Relaxed structures: P21/c MoO2(100) on I41md TaP(101)

2 cells of MoO2(100) on 3 of TaP(101), with [011] along [1-3-1]; the film is strained by +4.9% and +2.3% in the plane and −2.5% along its normal. The learned potential PET-MAD placed the film on the substrate, for up to three pairs of terminations. DFT then relaxed up to 6 Å on each side of the interface, with the rest of the substrate held and the rest of the film rigid, and the same atoms of each slab alone.

The interface (24 Mo, 48 O, 24 P and 24 Ta atoms), relaxed in r2SCAN+rVV10:
120
Lattice="-4.9765 -5.9123 0 4.9765 -5.9123 0 0 0 40.32" pbc="T T F"
P -3.33 -4.138 7.101
P -0.012 -4.138 7.101
P 3.305 -4.138 7.101
Ta -3.317 -6.183 8.334
Ta 0.001 -6.183 8.334
Ta 3.318 -6.183 8.334
Ta 0 -9.549 8.956
Ta -1.659 -3.637 8.956
Ta 1.659 -3.637 8.956
P -1.658 -7.679 9.435
P 1.659 -7.679 9.435
P 0 -1.767 9.435
P -3.319 -4.939 10.367
P -0.001 -4.939 10.367
P 3.317 -4.939 10.367
Ta -3.317 -7.256 11.364
Ta 0.001 -7.256 11.364
Ta 3.319 -7.256 11.364
Ta 0.001 -10.424 12.183
Ta -1.658 -4.511 12.183
Ta 1.659 -4.511 12.183
P -1.659 -8.611 12.694
P 1.659 -8.611 12.694
P 0 -2.698 12.694
P -3.318 -5.887 13.491
P 0 -5.887 13.491
P 3.318 -5.887 13.491
Ta 1.661 -2.251 14.55
Ta -0.015 -8.17 14.56
Ta -1.65 -2.257 14.572
Ta 0.007 -11.346 15.348
Ta -1.664 -5.444 15.351
Ta 1.66 -5.45 15.366
P -1.684 -9.533 15.907
P 1.653 -9.523 15.865
P 0.037 -3.611 15.921
P -3.31 -6.853 16.692
P -0.017 -6.834 16.68
P 3.345 -6.769 16.677
Ta -0.031 -9.116 17.69
Ta -1.687 -3.089 17.679
Ta 1.713 -3.207 17.947
Ta 1.629 -6.457 18.521
Ta -1.684 -6.394 18.454
Ta 0.142 -0.58 18.644
P -0.136 -4.612 18.787
P 3.463 -4.747 18.966
P -3.261 -4.471 18.952
O 1.429 -3.521 20.311
O 1.126 -6.698 20.423
O 1.374 -9.78 20.469
O -4.262 -6.737 20.495
Mo -2.613 -7.957 21.064
Mo 0.001 -5.037 21.138
Mo -0.208 -10.939 21.212
Mo 2.44 -8.03 21.162
O -1.449 -6.309 21.511
O -1.145 -3.405 21.575
O -1.214 -9.229 21.651
O 3.468 -6.367 21.689
O 1.298 -8.383 22.727
O 1.076 -5.374 22.748
O 1.293 -2.412 22.711
O -3.988 -5.4 22.765
Mo -2.546 -6.697 23.22
Mo -0.159 -9.688 23.291
Mo 2.439 -6.803 23.304
Mo -0.065 -3.776 23.252
O -1.093 -7.942 23.965
O -1.552 -4.992 23.957
O 3.399 -5.035 24.001
O -1.091 -2.076 23.987
O 0.918 -9.631 25.043
O -3.571 -6.689 25.028
O 0.937 -3.723 25.04
O 1.393 -6.688 25.05
Mo -0.034 -7.888 25.762
Mo -2.617 -4.933 25.76
Mo 2.36 -4.933 25.76
Mo -0.034 -1.976 25.762
O -1.468 -9.251 26.303
O -1.187 -6.296 26.303
O 3.79 -6.296 26.303
O -1.468 -3.339 26.303
O 1.028 -8.298 27.374
O -3.68 -5.344 27.373
O 1.297 -5.344 27.373
O 1.028 -2.386 27.374
Mo -0.127 -6.716 27.914
Mo -2.521 -3.763 27.916
Mo 2.456 -3.763 27.916
Mo -0.127 -0.804 27.914
O -1.567 -7.93 28.668
O -1.086 -4.972 28.664
O 3.891 -4.972 28.664
O -1.567 -2.018 28.668
O 1.379 -9.576 29.712
O -4.028 -6.62 29.711
O 0.949 -6.62 29.711
O 1.379 -3.663 29.712
Mo 0.012 -10.802 30.42
Mo -2.658 -7.846 30.42
Mo 2.318 -7.846 30.42
Mo 0.012 -4.89 30.42
O -1.187 -9.209 30.945
O -1.463 -6.251 30.944
O 3.514 -6.251 30.944
O -1.187 -3.297 30.945
O 1.292 -8.215 32.107
O -3.941 -5.259 32.102
O 1.036 -5.259 32.102
O 1.292 -2.303 32.107
Mo -0.272 -9.618 32.55
Mo -2.375 -6.664 32.549
Mo 2.602 -6.664 32.549
Mo -0.272 -3.706 32.55
O -1.231 -7.973 33.231
O -1.414 -5.02 33.234
O 3.562 -5.02 33.234
O -1.231 -2.061 33.231

The strained slab of P21/c MoO2(100) alone (24 Mo and 48 O atoms), relaxed in r2SCAN+rVV10:
72
Lattice="-4.9765 -5.9123 0 4.9765 -5.9123 0 0 0 25.92" pbc="T T F"
O 1.265 -9.534 6.581
O -3.921 -6.577 6.581
O 1.056 -6.577 6.581
O 1.265 -3.621 6.58
Mo 0.1 -10.776 7.282
Mo -2.756 -7.82 7.282
Mo 2.221 -7.82 7.282
Mo 0.1 -4.864 7.282
O -1.19 -9.255 7.705
O -1.466 -6.299 7.705
O 3.51 -6.298 7.705
O -1.19 -3.343 7.705
O 1.297 -8.27 8.876
O -3.953 -5.314 8.876
O 1.023 -5.314 8.876
O 1.297 -2.358 8.876
Mo -0.167 -9.624 9.392
Mo -2.489 -6.669 9.392
Mo 2.487 -6.669 9.392
Mo -0.167 -3.712 9.392
O -1.105 -7.908 10.094
O -1.552 -4.952 10.093
O 3.425 -4.952 10.093
O -1.105 -1.996 10.094
O 0.917 -9.55 11.158
O -3.574 -6.594 11.158
O 1.402 -6.594 11.157
O 0.917 -3.638 11.158
Mo -0.037 -7.803 11.884
Mo -2.619 -4.848 11.882
Mo 2.357 -4.848 11.882
Mo -0.037 -1.89 11.884
O -1.471 -9.166 12.424
O -1.189 -6.211 12.424
O 3.787 -6.211 12.424
O -1.471 -3.253 12.424
O 1.025 -8.213 13.496
O -3.682 -5.259 13.495
O 1.294 -5.259 13.495
O 1.025 -2.301 13.496
Mo -0.13 -6.631 14.036
Mo -2.523 -3.677 14.038
Mo 2.453 -3.677 14.038
Mo -0.13 -0.718 14.036
O -1.569 -7.845 14.789
O -1.088 -4.887 14.785
O 3.888 -4.887 14.785
O -1.569 -1.933 14.789
O 1.376 -9.49 15.834
O -4.03 -6.534 15.833
O 0.946 -6.534 15.833
O 1.376 -3.578 15.834
Mo 0.009 -10.717 16.542
Mo -2.661 -7.761 16.542
Mo 2.316 -7.761 16.542
Mo 0.009 -4.805 16.542
O -1.19 -9.124 17.067
O -1.466 -6.166 17.065
O 3.511 -6.166 17.065
O -1.19 -3.211 17.067
O 1.289 -8.13 18.229
O -3.944 -5.174 18.223
O 1.033 -5.174 18.223
O 1.289 -2.217 18.229
Mo -0.274 -9.533 18.672
Mo -2.377 -6.578 18.671
Mo 2.599 -6.578 18.671
Mo -0.274 -3.621 18.672
O -1.234 -7.888 19.353
O -1.417 -4.935 19.356
O 3.56 -4.935 19.356
O -1.234 -1.975 19.353

The interface (24 Mo, 48 O, 24 P and 24 Ta atoms), relaxed in r2SCAN+rVV10:
120
Lattice="-4.9765 -5.9123 0 4.9765 -5.9123 0 0 0 40.32" pbc="T T F"
Ta -3.321 -5.976 7.322
Ta -0.003 -5.976 7.322
Ta 3.314 -5.976 7.322
Ta 0 -9.58 7.999
Ta -1.659 -3.668 7.999
Ta 1.659 -3.668 7.999
P -1.659 -7.64 8.274
P 1.659 -7.64 8.274
P 0 -1.728 8.274
P -3.318 -4.875 9.393
P 0 -4.875 9.393
P 3.318 -4.875 9.393
Ta -3.317 -7.22 10.274
Ta 0.001 -7.22 10.274
Ta 3.318 -7.22 10.274
Ta 0 -10.383 11.181
Ta -1.658 -4.471 11.181
Ta 1.659 -4.471 11.181
P -1.659 -8.543 11.637
P 1.658 -8.543 11.637
P 0 -2.631 11.637
P -3.318 -5.887 12.443
P 0 -5.887 12.443
P 3.318 -5.887 12.443
Ta 0 -8.171 13.504
Ta -1.659 -2.258 13.504
Ta 1.659 -2.258 13.504
Ta -0.01 -11.378 14.317
Ta -1.646 -5.473 14.31
Ta 1.656 -5.472 14.31
P -1.663 -9.556 14.825
P 1.662 -9.567 14.817
P 0.007 -3.645 14.8
P -3.339 -6.811 15.632
P 0.015 -6.861 15.656
P 3.305 -6.822 15.674
Ta 1.656 -3.173 16.648
Ta 0.021 -9.178 16.714
Ta -1.658 -3.222 16.679
Ta -1.68 -6.323 17.443
Ta 0.02 -0.393 17.506
Ta 1.623 -6.419 17.606
P 0.063 -4.558 17.881
P 3.214 -4.503 18.095
P -3.236 -4.476 18.242
P -0.234 -7.907 18.695
P -3.311 -7.724 18.705
P -1.526 -1.913 18.709
O -0.985 -2.507 20.142
O -0.708 -8.45 20.17
O 4.591 -5.589 20.229
O -0.587 -5.491 20.335
Mo 3.31 -4.32 20.8
Mo 0.615 -7.022 20.944
Mo -1.91 -4.314 20.879
Mo 0.637 -1.31 20.892
O 2.058 -5.813 21.34
O 1.689 -8.757 21.372
O -3.011 -5.895 21.438
O 1.733 -2.964 21.378
O -0.74 -9.743 22.454
O -0.476 -6.745 22.538
O -0.839 -3.837 22.475
O -0.482 -0.889 22.527
Mo 0.685 -8.339 23.017
Mo 3.136 -5.441 23.007
Mo 0.667 -2.525 22.993
Mo -1.958 -5.428 23.058
O -2.885 -7.186 23.742
O 2.107 -7.158 23.731
O -3.368 -4.19 23.74
O 1.635 -4.249 23.72
O -0.381 -8.461 24.784
O -0.869 -5.488 24.813
O 4.128 -5.495 24.806
O -0.388 -2.563 24.79
Mo 0.58 -10.209 25.514
Mo -1.815 -7.254 25.516
Mo 3.162 -7.254 25.516
Mo 0.58 -4.297 25.514
O 2.01 -8.845 26.057
O -3.248 -5.891 26.057
O 1.728 -5.891 26.057
O 2.01 -2.933 26.057
O -0.483 -9.798 27.128
O -0.752 -6.843 27.128
O -0.483 -3.885 27.128
O -0.752 -0.931 27.128
Mo -1.908 -8.426 27.668
Mo -4.301 -5.467 27.67
Mo 0.676 -5.467 27.67
Mo -1.908 -2.513 27.668
O -3.347 -7.211 28.422
O 1.63 -7.211 28.422
O -2.866 -4.257 28.418
O 2.111 -4.257 28.418
O -0.832 -8.522 29.466
O -0.402 -5.566 29.466
O 4.575 -5.566 29.466
O -0.832 -2.61 29.466
Mo 0.538 -7.295 30.174
Mo -1.769 -4.339 30.175
Mo 3.208 -4.339 30.175
Mo 0.538 -1.383 30.174
O 1.733 -8.891 30.698
O -2.967 -5.933 30.7
O 2.009 -5.933 30.7
O 1.733 -2.978 30.698
O -0.745 -9.883 31.856
O -0.488 -6.927 31.861
O -0.745 -3.97 31.856
O -0.488 -1.014 31.861
Mo 0.822 -8.478 32.303
Mo -2.052 -5.523 32.304
Mo 2.924 -5.523 32.304
Mo 0.822 -2.566 32.303
O -3.011 -7.169 32.985
O 1.965 -7.169 32.985
O -3.195 -4.209 32.988
O 1.782 -4.209 32.988
